Relaxed surfaces of Y4Mg3Rh2 (P2/m)

Miller indices refer to the conventional cell with roughly a = 7.5 Å, b = 3.7 Å, c = 8.2 Å, beta = 107.5°. A slab's termination, or an adsorbate's site, needn't be the most stable one. Unless it was free, the lattice is the bulk crystal's, which may come from another functional.

A (10-1) slab (12 Mg, 8 Rh and 16 Y atoms), relaxed in r2SCAN:
36
Lattice="3.7234 0 0 0 18.9129 0 0 0 28.0162" pbc="T T F"
Mg 1.862 18.599 7.601
Mg 1.862 13.492 9.037
Mg 1.862 4.021 9.1
Y 0 16.346 9.273
Y 0 6.93 9.352
Y 0 10.519 9.8
Y 0 1.175 9.874
Rh 1.862 18.216 10.359
Rh 1.862 8.791 10.613
Rh 1.862 6.042 11.215
Rh 1.862 15.466 11.186
Y 0 4.107 11.731
Y 0 13.537 11.677
Mg 1.862 10.795 12.604
Y 0 17.352 12.601
Mg 1.862 1.362 12.652
Y 0 7.93 12.692
Mg 1.862 5.331 14.038
Mg 1.862 14.764 13.979
Y 0 12.165 15.325
Y 0 2.743 15.415
Mg 1.862 9.3 15.412
Mg 1.862 18.733 15.365
Y 0 6.558 16.339
Y 0 15.988 16.285
Rh 1.862 4.629 16.83
Rh 1.862 14.053 16.802
Rh 1.862 11.304 17.403
Rh 1.862 1.879 17.657
Y 0 0.007 18.142
Y 0 9.576 18.217
Y 0 3.749 18.744
Y 0 13.165 18.664
Mg 1.862 16.074 18.916
Mg 1.862 6.603 18.979
Mg 1.862 1.496 20.415

A (10-1) slab with H added as an adsorbate (1 H, 24 Mg, 16 Rh and 32 Y atoms), relaxed in r2SCAN with the first 38 atoms held:
73
Lattice="7.4469 0 0 0 18.9129 0 0 0 28.0162" pbc="T T F"
Mg 1.862 18.599 6.351
Mg 5.585 18.599 6.351
Mg 1.862 4.021 7.85
Mg 5.585 4.021 7.85
Mg 1.862 13.492 7.787
Mg 5.585 13.492 7.787
Y 0 16.346 8.023
Y 3.723 16.346 8.023
Y 0 6.93 8.102
Y 3.723 6.93 8.102
Y 0 10.519 8.55
Y 3.723 10.519 8.55
Y 0 1.175 8.624
Y 3.723 1.175 8.624
Rh 1.862 18.216 9.109
Rh 5.585 18.216 9.109
Rh 1.862 8.791 9.363
Rh 5.585 8.791 9.363
Rh 1.862 15.466 9.936
Rh 5.585 15.466 9.936
Rh 1.862 6.042 9.965
Rh 5.585 6.042 9.965
Y 0 13.537 10.427
Y 3.723 13.537 10.427
Y 0 4.107 10.481
Y 3.723 4.107 10.481
Mg 1.862 1.362 11.402
Mg 5.585 1.362 11.402
Y 0 7.93 11.442
Y 3.723 7.93 11.442
Mg 1.862 10.795 11.354
Mg 5.585 10.795 11.354
Y 0 17.352 11.351
Y 3.723 17.352 11.351
Mg 1.862 14.764 12.729
Mg 5.585 14.764 12.729
Mg 1.862 5.331 12.788
Mg 5.585 5.331 12.788
Y 3.731 12.142 14.091
Y 7.44 12.142 14.091
Mg 1.862 18.732 14.129
Mg 5.585 18.723 14.14
Y 0.001 2.744 14.184
Y 3.723 2.744 14.184
Mg 1.862 9.276 14.177
Mg 5.585 9.293 14.197
Y 3.726 6.544 15.103
Y 7.444 6.544 15.103
Y 3.728 15.969 15.058
Y 7.442 15.969 15.058
Rh 1.862 14.016 15.362
Rh 1.862 4.617 15.598
Rh 5.585 4.61 15.591
Rh 5.585 14.023 15.567
Rh 1.862 11.287 16.126
Rh 5.585 11.329 16.189
Rh 1.862 1.856 16.423
Rh 5.585 1.854 16.425
Y 0.004 18.886 16.916
Y 3.719 18.886 16.916
Y 3.736 9.601 16.993
Y 7.434 9.601 16.993
Y -0.001 3.731 17.51
Y 3.724 3.731 17.51
Y 0.123 13.233 17.456
Y 3.6 13.233 17.456
Mg 1.862 6.608 17.738
Mg 5.585 6.61 17.739
Mg 5.585 16.068 17.667
Mg 1.862 15.98 17.779
H 1.862 14.138 18.68
Mg 1.862 1.465 19.181
Mg 5.585 1.466 19.178

A (10-1) slab with H added as an adsorbate (1 H, 24 Mg, 16 Rh and 32 Y atoms), relaxed in r2SCAN with the first 38 atoms held:
73
Lattice="7.4469 0 0 0 18.9129 0 0 0 28.0162" pbc="T T F"
Mg 1.862 18.599 6.351
Mg 5.585 18.599 6.351
Mg 1.862 4.021 7.85
Mg 5.585 4.021 7.85
Mg 1.862 13.492 7.787
Mg 5.585 13.492 7.787
Y 0 16.346 8.023
Y 3.723 16.346 8.023
Y 0 6.93 8.102
Y 3.723 6.93 8.102
Y 0 10.519 8.55
Y 3.723 10.519 8.55
Y 0 1.175 8.624
Y 3.723 1.175 8.624
Rh 1.862 18.216 9.109
Rh 5.585 18.216 9.109
Rh 1.862 8.791 9.363
Rh 5.585 8.791 9.363
Rh 1.862 15.466 9.936
Rh 5.585 15.466 9.936
Rh 1.862 6.042 9.965
Rh 5.585 6.042 9.965
Y 0 13.537 10.427
Y 3.723 13.537 10.427
Y 0 4.107 10.481
Y 3.723 4.107 10.481
Mg 1.862 1.362 11.402
Mg 5.585 1.362 11.402
Y 0 7.93 11.442
Y 3.723 7.93 11.442
Mg 1.862 10.795 11.354
Mg 5.585 10.795 11.354
Y 0 17.352 11.351
Y 3.723 17.352 11.351
Mg 1.862 14.764 12.729
Mg 5.585 14.764 12.729
Mg 1.862 5.331 12.788
Mg 5.585 5.331 12.788
Y 3.725 12.163 14.092
Y 7.445 12.163 14.092
Mg 1.862 18.734 14.118
Mg 5.585 18.741 14.149
Y 3.729 2.759 14.165
Y 7.441 2.759 14.165
Mg 1.862 9.278 14.185
Mg 5.585 9.284 14.175
Y 3.735 6.522 15.113
Y 7.436 6.522 15.113
Y -0.001 15.983 15.051
Y 3.724 15.983 15.051
Rh 1.862 4.613 15.545
Rh 5.585 4.602 15.61
Rh 1.862 14.054 15.564
Rh 5.585 14.058 15.575
Rh 1.862 1.822 16.168
Rh 1.862 11.303 16.176
Rh 5.585 11.297 16.162
Rh 5.585 1.891 16.379
Y 0.005 0.047 16.943
Y 3.718 0.047 16.943
Y 3.725 9.563 16.982
Y 7.445 9.563 16.982
Y -0.001 13.157 17.43
Y 3.724 13.157 17.43
Y 0.1 3.723 17.572
Y 3.623 3.723 17.572
Mg 1.862 6.631 17.72
Mg 5.585 6.566 17.746
Mg 1.862 16.068 17.679
Mg 5.585 16.089 17.681
H 1.862 3.663 19.045
Mg 5.585 1.533 19.187
Mg 1.862 1.631 19.207

A (10-1) slab with H added as an adsorbate (1 H, 24 Mg, 16 Rh and 32 Y atoms), relaxed in r2SCAN with the first 38 atoms held:
73
Lattice="7.4469 0 0 0 18.9129 0 0 0 28.0162" pbc="T T F"
Mg 1.862 18.599 6.351
Mg 5.585 18.599 6.351
Mg 1.862 4.021 7.85
Mg 5.585 4.021 7.85
Mg 1.862 13.492 7.787
Mg 5.585 13.492 7.787
Y 0 16.346 8.023
Y 3.723 16.346 8.023
Y 0 6.93 8.102
Y 3.723 6.93 8.102
Y 0 10.519 8.55
Y 3.723 10.519 8.55
Y 0 1.175 8.624
Y 3.723 1.175 8.624
Rh 1.862 18.216 9.109
Rh 5.585 18.216 9.109
Rh 1.862 8.791 9.363
Rh 5.585 8.791 9.363
Rh 1.862 15.466 9.936
Rh 5.585 15.466 9.936
Rh 1.862 6.042 9.965
Rh 5.585 6.042 9.965
Y 0 13.537 10.427
Y 3.723 13.537 10.427
Y 0 4.107 10.481
Y 3.723 4.107 10.481
Mg 1.862 1.362 11.402
Mg 5.585 1.362 11.402
Y 0 7.93 11.442
Y 3.723 7.93 11.442
Mg 1.862 10.795 11.354
Mg 5.585 10.795 11.354
Y 0 17.352 11.351
Y 3.723 17.352 11.351
Mg 1.862 14.764 12.729
Mg 5.585 14.764 12.729
Mg 1.862 5.331 12.788
Mg 5.585 5.331 12.788
Y 0.018 2.753 14.146
Y 3.705 2.753 14.146
Y 3.726 12.16 14.091
Y 7.444 12.16 14.091
Mg 5.585 18.742 14.143
Mg 1.862 9.291 14.181
Mg 5.585 9.285 14.183
Mg 1.862 18.736 14.176
Y 3.735 15.987 15.035
Y 7.436 15.987 15.035
Y 0.003 6.533 15.108
Y 3.721 6.533 15.108
Rh 5.585 14.037 15.514
Rh 1.862 4.598 15.593
Rh 5.585 4.641 15.615
Rh 1.862 14.069 15.566
Rh 5.585 1.878 16.152
Rh 1.862 11.314 16.172
Rh 5.585 11.3 16.177
Rh 1.862 1.839 16.398
Y 0.003 9.573 16.987
Y 3.721 9.573 16.987
Y 3.821 18.908 16.994
Y 7.349 18.908 16.994
Y 3.73 13.187 17.419
Y 7.44 13.187 17.419
Y 3.727 3.659 17.503
Y 7.443 3.659 17.503
Mg 1.862 6.547 17.75
Mg 5.585 6.571 17.738
Mg 1.862 16.077 17.664
Mg 5.585 16.155 17.704
H 5.585 18.325 18.376
Mg 5.585 1.389 19.231
Mg 1.862 1.455 19.179

A (10-1) slab with H added as an adsorbate (1 H, 24 Mg, 16 Rh and 32 Y atoms), relaxed in r2SCAN with the first 38 atoms held:
73
Lattice="7.4469 0 0 0 18.9129 0 0 0 28.0162" pbc="T T F"
Mg 1.862 18.599 6.351
Mg 5.585 18.599 6.351
Mg 1.862 4.021 7.85
Mg 5.585 4.021 7.85
Mg 1.862 13.492 7.787
Mg 5.585 13.492 7.787
Y 0 16.346 8.023
Y 3.723 16.346 8.023
Y 0 6.93 8.102
Y 3.723 6.93 8.102
Y 0 10.519 8.55
Y 3.723 10.519 8.55
Y 0 1.175 8.624
Y 3.723 1.175 8.624
Rh 1.862 18.216 9.109
Rh 5.585 18.216 9.109
Rh 1.862 8.791 9.363
Rh 5.585 8.791 9.363
Rh 1.862 15.466 9.936
Rh 5.585 15.466 9.936
Rh 1.862 6.042 9.965
Rh 5.585 6.042 9.965
Y 0 13.537 10.427
Y 3.723 13.537 10.427
Y 0 4.107 10.481
Y 3.723 4.107 10.481
Mg 1.862 1.362 11.402
Mg 5.585 1.362 11.402
Y 0 7.93 11.442
Y 3.723 7.93 11.442
Mg 1.862 10.795 11.354
Mg 5.585 10.795 11.354
Y 0 17.352 11.351
Y 3.723 17.352 11.351
Mg 1.862 14.764 12.729
Mg 5.585 14.764 12.729
Mg 1.862 5.331 12.788
Mg 5.585 5.331 12.788
Y 0 12.174 14.114
Y 3.723 12.154 14.09
Mg 1.956 18.729 14.111
Mg 5.491 18.729 14.111
Y 0 2.725 14.158
Y 3.723 2.763 14.167
Mg 1.855 9.28 14.173
Mg 5.592 9.28 14.173
Y 0 16.007 14.961
Y 0 6.528 15.104
Y 3.723 6.529 15.106
Y 3.723 15.916 15.172
Rh 1.864 4.599 15.589
Rh 5.583 4.599 15.589
Rh 1.799 14.044 15.58
Rh 5.648 14.044 15.58
Rh 1.867 11.282 16.16
Rh 5.58 11.282 16.16
Rh 1.918 1.838 16.378
Rh 5.529 1.838 16.378
Y 0 0.025 16.795
Y 0 9.547 16.972
Y 3.723 9.543 16.971
Y 3.723 18.835 16.979
Y 3.723 13.123 17.402
Y 0 3.698 17.478
Y 3.723 3.701 17.523
Y 0 13.138 17.517
Mg 1.862 6.568 17.741
Mg 5.585 6.568 17.741
Mg 1.64 15.962 17.779
Mg 5.807 15.962 17.779
H 0 15.013 18.742
Mg 1.812 1.42 19.163
Mg 5.635 1.42 19.163

A (10-1) slab with CH3 added as an adsorbate (1 C, 3 H, 24 Mg, 16 Rh and 32 Y atoms), relaxed in r2SCAN with the first 38 atoms held:
76
Lattice="7.4469 0 0 0 18.9129 0 0 0 28.0162" pbc="T T F"
Mg 1.862 18.599 6.351
Mg 5.585 18.599 6.351
Mg 1.862 4.021 7.85
Mg 5.585 4.021 7.85
Mg 1.862 13.492 7.787
Mg 5.585 13.492 7.787
Y 0 16.346 8.023
Y 3.723 16.346 8.023
Y 0 6.93 8.102
Y 3.723 6.93 8.102
Y 0 10.519 8.55
Y 3.723 10.519 8.55
Y 0 1.175 8.624
Y 3.723 1.175 8.624
Rh 1.862 18.216 9.109
Rh 5.585 18.216 9.109
Rh 1.862 8.791 9.363
Rh 5.585 8.791 9.363
Rh 1.862 15.466 9.936
Rh 5.585 15.466 9.936
Rh 1.862 6.042 9.965
Rh 5.585 6.042 9.965
Y 0 13.537 10.427
Y 3.723 13.537 10.427
Y 0 4.107 10.481
Y 3.723 4.107 10.481
Mg 1.862 1.362 11.402
Mg 5.585 1.362 11.402
Y 0 7.93 11.442
Y 3.723 7.93 11.442
Mg 1.862 10.795 11.354
Mg 5.585 10.795 11.354
Y 0 17.352 11.351
Y 3.723 17.352 11.351
Mg 1.862 14.764 12.729
Mg 5.585 14.764 12.729
Mg 1.862 5.331 12.788
Mg 5.585 5.331 12.788
Y 3.734 12.143 14.091
Y 7.436 12.143 14.091
Mg 1.862 18.732 14.121
Mg 5.586 18.717 14.138
Y 0.001 2.741 14.184
Y 3.723 2.741 14.183
Mg 1.862 9.274 14.175
Mg 5.585 9.293 14.196
Y 3.727 6.542 15.103
Y 7.443 6.542 15.103
Y 3.728 15.96 15.067
Y 7.443 15.96 15.066
Rh 1.862 14.005 15.377
Rh 1.862 4.615 15.6
Rh 5.585 4.607 15.589
Rh 5.585 14.02 15.561
Rh 1.862 11.279 16.125
Rh 5.584 11.325 16.196
Rh 1.862 1.853 16.425
Rh 5.586 1.851 16.427
Y 0.004 18.882 16.91
Y 3.72 18.882 16.909
Y 3.737 9.593 16.99
Y 7.432 9.593 16.989
Y 0 3.729 17.508
Y 3.725 3.729 17.508
Y 0.13 13.223 17.464
Y 3.593 13.222 17.464
Mg 1.862 6.603 17.738
Mg 5.585 6.604 17.74
Mg 5.585 16.066 17.657
Mg 1.861 15.955 17.762
Mg 1.862 1.454 19.177
Mg 5.586 1.455 19.172
C 1.858 14.048 19.382
H 2.687 13.464 19.829
H 0.977 13.553 19.838
H 1.907 14.985 19.957

A (10-1) slab with CH3 added as an adsorbate (1 C, 3 H, 24 Mg, 16 Rh and 32 Y atoms), relaxed in r2SCAN with the first 38 atoms held:
76
Lattice="7.4469 0 0 0 18.9129 0 0 0 28.0162" pbc="T T F"
Mg 1.862 18.599 6.351
Mg 5.585 18.599 6.351
Mg 1.862 4.021 7.85
Mg 5.585 4.021 7.85
Mg 1.862 13.492 7.787
Mg 5.585 13.492 7.787
Y 0 16.346 8.023
Y 3.723 16.346 8.023
Y 0 6.93 8.102
Y 3.723 6.93 8.102
Y 0 10.519 8.55
Y 3.723 10.519 8.55
Y 0 1.175 8.624
Y 3.723 1.175 8.624
Rh 1.862 18.216 9.109
Rh 5.585 18.216 9.109
Rh 1.862 8.791 9.363
Rh 5.585 8.791 9.363
Rh 1.862 15.466 9.936
Rh 5.585 15.466 9.936
Rh 1.862 6.042 9.965
Rh 5.585 6.042 9.965
Y 0 13.537 10.427
Y 3.723 13.537 10.427
Y 0 4.107 10.481
Y 3.723 4.107 10.481
Mg 1.862 1.362 11.402
Mg 5.585 1.362 11.402
Y 0 7.93 11.442
Y 3.723 7.93 11.442
Mg 1.862 10.795 11.354
Mg 5.585 10.795 11.354
Y 0 17.352 11.351
Y 3.723 17.352 11.351
Mg 1.862 14.764 12.729
Mg 5.585 14.764 12.729
Mg 1.862 5.331 12.788
Mg 5.585 5.331 12.788
Y 0.012 12.15 14.095
Y 3.711 12.15 14.095
Mg 1.862 18.72 14.14
Mg 5.585 18.731 14.13
Y 3.725 2.743 14.185
Y 7.446 2.743 14.185
Mg 1.862 9.297 14.193
Mg 5.585 9.274 14.167
Y 0.004 6.544 15.1
Y 3.719 6.544 15.1
Y 0.007 15.96 15.065
Y 3.716 15.96 15.065
Rh 5.585 14.007 15.388
Rh 1.862 4.61 15.589
Rh 5.585 4.619 15.599
Rh 1.862 14.02 15.571
Rh 5.585 11.278 16.114
Rh 1.862 11.331 16.202
Rh 1.862 1.857 16.427
Rh 5.585 1.858 16.424
Y 3.726 18.889 16.913
Y 7.444 18.889 16.913
Y 0.016 9.594 16.976
Y 3.708 9.594 16.976
Y 0 3.734 17.51
Y 3.723 3.734 17.51
Y 3.862 13.227 17.48
Y 7.308 13.227 17.48
Mg 1.862 6.608 17.736
Mg 5.585 6.607 17.736
Mg 5.585 15.994 17.736
Mg 1.862 16.07 17.655
Mg 1.862 1.464 19.177
Mg 5.585 1.462 19.179
C 5.585 13.853 19.347
H 5.585 12.769 19.584
H 4.726 14.259 19.902
H 6.444 14.259 19.902

A (10-1) slab with CH3 added as an adsorbate (1 C, 3 H, 24 Mg, 16 Rh and 32 Y atoms), relaxed in r2SCAN with the first 38 atoms held:
76
Lattice="7.4469 0 0 0 18.9129 0 0 0 28.0162" pbc="T T F"
Mg 1.862 18.599 6.351
Mg 5.585 18.599 6.351
Mg 1.862 4.021 7.85
Mg 5.585 4.021 7.85
Mg 1.862 13.492 7.787
Mg 5.585 13.492 7.787
Y 0 16.346 8.023
Y 3.723 16.346 8.023
Y 0 6.93 8.102
Y 3.723 6.93 8.102
Y 0 10.519 8.55
Y 3.723 10.519 8.55
Y 0 1.175 8.624
Y 3.723 1.175 8.624
Rh 1.862 18.216 9.109
Rh 5.585 18.216 9.109
Rh 1.862 8.791 9.363
Rh 5.585 8.791 9.363
Rh 1.862 15.466 9.936
Rh 5.585 15.466 9.936
Rh 1.862 6.042 9.965
Rh 5.585 6.042 9.965
Y 0 13.537 10.427
Y 3.723 13.537 10.427
Y 0 4.107 10.481
Y 3.723 4.107 10.481
Mg 1.862 1.362 11.402
Mg 5.585 1.362 11.402
Y 0 7.93 11.442
Y 3.723 7.93 11.442
Mg 1.862 10.795 11.354
Mg 5.585 10.795 11.354
Y 0 17.352 11.351
Y 3.723 17.352 11.351
Mg 1.862 14.764 12.729
Mg 5.585 14.764 12.729
Mg 1.862 5.331 12.788
Mg 5.585 5.331 12.788
Y 0.001 12.161 14.086
Y 3.722 12.161 14.086
Mg 1.862 18.748 14.138
Mg 5.585 18.74 14.111
Y 3.725 2.769 14.172
Y 7.446 2.769 14.172
Mg 1.862 9.287 14.172
Mg 5.585 9.274 14.187
Y 0 15.984 15.045
Y 3.724 15.984 15.045
Y 0.02 6.521 15.114
Y 3.703 6.521 15.114
Rh 1.862 4.592 15.622
Rh 5.585 4.642 15.612
Rh 1.862 14.063 15.57
Rh 5.585 14.054 15.552
Rh 5.585 1.826 16.175
Rh 1.862 11.306 16.157
Rh 5.585 11.309 16.168
Rh 1.862 1.884 16.358
Y 3.729 0.038 16.922
Y 7.441 0.038 16.922
Y 0.005 9.574 16.977
Y 3.719 9.574 16.977
Y -0.001 13.164 17.424
Y 3.724 13.164 17.424
Y 3.824 3.705 17.59
Y 7.346 3.705 17.59
Mg 5.585 6.692 17.66
Mg 1.862 16.093 17.677
Mg 5.585 16.069 17.673
Mg 1.862 6.555 17.752
Mg 1.862 1.459 19.169
Mg 5.585 1.572 19.168
C 5.585 3.867 19.711
H 4.721 4.558 19.802
H 6.449 4.558 19.802
H 5.585 3.384 20.702

A (001) slab (6 Mg, 4 Rh and 8 Y atoms), relaxed in r2SCAN with the first 9 atoms held:
18
Lattice="3.7234 0 0 0 7.5856 0 0 0 29.5011" pbc="T T F"
Y 0 1.447 6.298
Y 0 4.981 7.38
Rh 1.862 2.719 7.667
Mg 1.862 0.02 8.533
Rh 1.862 4.825 9.572
Y 0 2.594 9.984
Y 0 6.297 10.863
Mg 1.862 4.119 12.515
Mg 1.862 1.038 12.675
Y 0 6.44 14.314
Y 0 2.581 15.215
Rh 1.862 0.377 15.57
Mg 1.862 5.145 16.564
Rh 1.862 2.36 17.595
Y 0 0.131 17.847
Y 0 3.876 18.801
Mg 1.862 1.643 20.287
Mg 1.862 6.156 20.357

A (001) slab (6 Mg, 4 Rh and 8 Y atoms), relaxed in r2SCAN with the first 9 atoms held:
18
Lattice="3.7234 0 0 0 7.5856 0 0 0 29.5011" pbc="T T F"
Mg 1.862 6.154 6.639
Mg 1.862 1.652 6.708
Y 0 3.877 8.21
Y 0 0.132 9.14
Rh 1.862 2.36 9.415
Mg 1.862 5.158 10.443
Rh 1.862 0.351 11.414
Y 0 2.563 11.796
Y 0 6.446 12.675
Mg 1.862 1.041 14.307
Mg 1.862 4.117 14.488
Y 0 6.305 16.147
Y 0 2.516 16.99
Rh 1.862 4.778 17.397
Mg 1.862 7.559 18.483
Rh 1.862 2.673 19.306
Y 0 4.93 19.585
Y 0 1.416 20.691

A (001) slab with H added as an adsorbate (1 H, 12 Mg, 8 Rh and 16 Y atoms), relaxed in r2SCAN with the first 18 atoms held:
37
Lattice="7.4469 0 0 0 7.5856 0 0 0 29.5011" pbc="T T F"
Y 0 1.447 6.298
Y 3.723 1.447 6.298
Y 0 4.981 7.38
Y 3.723 4.981 7.38
Rh 1.862 2.719 7.667
Rh 5.585 2.719 7.667
Mg 1.862 0.02 8.533
Mg 5.585 0.02 8.533
Rh 1.862 4.825 9.572
Rh 5.585 4.825 9.572
Y 0 2.594 9.984
Y 3.723 2.594 9.984
Y 0 6.297 10.863
Y 3.723 6.297 10.863
Mg 1.862 4.119 12.515
Mg 5.585 4.119 12.515
Mg 1.862 1.038 12.675
Mg 5.585 1.038 12.675
Y 3.729 6.438 14.332
Y 7.442 6.438 14.332
Y 3.731 2.597 15.228
Y 7.439 2.597 15.228
Rh 1.862 0.386 15.534
Rh 5.585 0.378 15.585
Mg 1.862 5.159 16.608
Mg 5.585 5.155 16.664
Rh 1.862 2.369 17.526
Rh 5.585 2.402 17.586
Y 3.727 0.172 17.853
Y 7.443 0.172 17.853
Y 0.067 3.854 18.897
Y 3.657 3.854 18.897
Mg 1.862 1.579 20.283
Mg 5.585 1.653 20.286
Mg 1.862 6.159 20.265
Mg 5.585 6.178 20.268
H 1.862 4.157 20.368

A (001) slab with H added as an adsorbate (1 H, 12 Mg, 8 Rh and 16 Y atoms), relaxed in r2SCAN with the first 18 atoms held:
37
Lattice="7.4469 0 0 0 7.5856 0 0 0 29.5011" pbc="T T F"
Mg 1.862 6.154 6.639
Mg 5.585 6.154 6.639
Mg 1.862 1.652 6.708
Mg 5.585 1.652 6.708
Y 0 3.877 8.21
Y 3.723 3.877 8.21
Y 0 0.132 9.14
Y 3.723 0.132 9.14
Rh 1.862 2.36 9.415
Rh 5.585 2.36 9.415
Mg 1.862 5.158 10.443
Mg 5.585 5.158 10.443
Rh 1.862 0.351 11.414
Rh 5.585 0.351 11.414
Y 0 2.563 11.796
Y 3.723 2.563 11.796
Y 0 6.446 12.675
Y 3.723 6.446 12.675
Mg 1.862 1.034 14.335
Mg 5.585 1.033 14.327
Mg 1.862 4.117 14.501
Mg 5.585 4.124 14.501
Y 0.002 6.307 16.164
Y 3.721 6.307 16.164
Y 0.031 2.54 17.05
Y 3.693 2.54 17.05
Rh 1.862 4.777 17.413
Rh 5.585 4.781 17.421
Mg 1.862 0.029 18.475
Mg 5.585 0.006 18.46
Rh 5.585 2.707 19.314
Rh 1.862 2.819 19.598
Y 0.004 5.007 19.617
Y 3.719 5.007 19.617
Y 3.751 1.397 20.695
Y 7.419 1.397 20.695
H 1.862 4.005 20.827

A (001) slab with H added as an adsorbate (1 H, 12 Mg, 8 Rh and 16 Y atoms), relaxed in r2SCAN with the first 18 atoms held:
37
Lattice="7.4469 0 0 0 7.5856 0 0 0 29.5011" pbc="T T F"
Mg 1.862 6.154 6.639
Mg 5.585 6.154 6.639
Mg 1.862 1.652 6.708
Mg 5.585 1.652 6.708
Y 0 3.877 8.21
Y 3.723 3.877 8.21
Y 0 0.132 9.14
Y 3.723 0.132 9.14
Rh 1.862 2.36 9.415
Rh 5.585 2.36 9.415
Mg 1.862 5.158 10.443
Mg 5.585 5.158 10.443
Rh 1.862 0.351 11.414
Rh 5.585 0.351 11.414
Y 0 2.563 11.796
Y 3.723 2.563 11.796
Y 0 6.446 12.675
Y 3.723 6.446 12.675
Mg 1.862 1.033 14.332
Mg 5.585 1.03 14.325
Mg 1.862 4.118 14.499
Mg 5.585 4.122 14.494
Y 0.006 6.303 16.175
Y 3.717 6.303 16.175
Y 0.023 2.537 17.031
Y 3.701 2.537 17.031
Rh 1.862 4.754 17.411
Rh 5.585 4.784 17.44
Mg 1.862 0.009 18.501
Mg 5.585 7.573 18.482
Rh 5.585 2.678 19.327
Rh 1.862 2.855 19.545
Y 3.725 4.966 19.636
Y 7.446 4.966 19.636
Y 3.754 1.385 20.726
Y 7.417 1.385 20.726
H 1.862 2.872 21.253

A (001) slab with CH3 added as an adsorbate (1 C, 3 H, 12 Mg, 8 Rh and 16 Y atoms), relaxed in r2SCAN with the first 18 atoms held:
40
Lattice="7.4469 0 0 0 7.5856 0 0 0 29.5011" pbc="T T F"
Mg 1.862 6.154 6.639
Mg 5.585 6.154 6.639
Mg 1.862 1.652 6.708
Mg 5.585 1.652 6.708
Y 0 3.877 8.21
Y 3.723 3.877 8.21
Y 0 0.132 9.14
Y 3.723 0.132 9.14
Rh 1.862 2.36 9.415
Rh 5.585 2.36 9.415
Mg 1.862 5.158 10.443
Mg 5.585 5.158 10.443
Rh 1.862 0.351 11.414
Rh 5.585 0.351 11.414
Y 0 2.563 11.796
Y 3.723 2.563 11.796
Y 0 6.446 12.675
Y 3.723 6.446 12.675
Mg 1.862 1.039 14.306
Mg 5.585 1.037 14.308
Mg 1.863 4.12 14.493
Mg 5.585 4.131 14.506
Y 0.023 6.313 16.172
Y 3.702 6.314 16.171
Y 0.031 2.503 17.007
Y 3.694 2.504 17.007
Rh 1.862 4.75 17.402
Rh 5.586 4.78 17.389
Mg 5.586 7.51 18.525
Mg 1.861 7.569 18.631
Rh 5.585 2.606 19.184
Rh 1.862 2.664 19.422
Y 0.021 4.864 19.582
Y 3.701 4.862 19.583
Y 3.88 1.408 20.855
Y 7.29 1.408 20.853
C 5.512 1.262 22.755
H 4.985 0.336 23.05
H 4.892 2.102 23.129
H 6.378 1.284 23.437

A (001) slab with CH3 added as an adsorbate (1 C, 3 H, 12 Mg, 8 Rh and 16 Y atoms), relaxed in r2SCAN with the first 18 atoms held:
40
Lattice="7.4469 0 0 0 7.5856 0 0 0 29.5011" pbc="T T F"
Y 0 1.447 6.298
Y 3.723 1.447 6.298
Y 0 4.981 7.38
Y 3.723 4.981 7.38
Rh 1.862 2.719 7.667
Rh 5.585 2.719 7.667
Mg 1.862 0.02 8.533
Mg 5.585 0.02 8.533
Rh 1.862 4.825 9.572
Rh 5.585 4.825 9.572
Y 0 2.594 9.984
Y 3.723 2.594 9.984
Y 0 6.297 10.863
Y 3.723 6.297 10.863
Mg 1.862 4.119 12.515
Mg 5.585 4.119 12.515
Mg 1.862 1.038 12.675
Mg 5.585 1.038 12.675
Y 0.001 6.43 14.333
Y 3.723 6.43 14.333
Y 3.728 2.594 15.231
Y 7.443 2.594 15.231
Rh 1.862 0.378 15.561
Rh 5.585 0.374 15.556
Mg 1.862 5.146 16.648
Mg 5.585 5.134 16.661
Rh 5.585 2.402 17.545
Rh 1.862 2.357 17.592
Y 3.728 0.152 17.833
Y 7.443 0.152 17.833
Y 0.032 3.814 18.928
Y 3.692 3.814 18.928
Mg 1.862 1.422 20.206
Mg 1.862 6.123 20.177
Mg 5.585 6.152 20.24
Mg 5.585 1.588 20.266
C 1.862 4.125 21.177
H 0.975 3.479 21.349
H 2.748 3.479 21.349
H 1.862 4.736 22.097
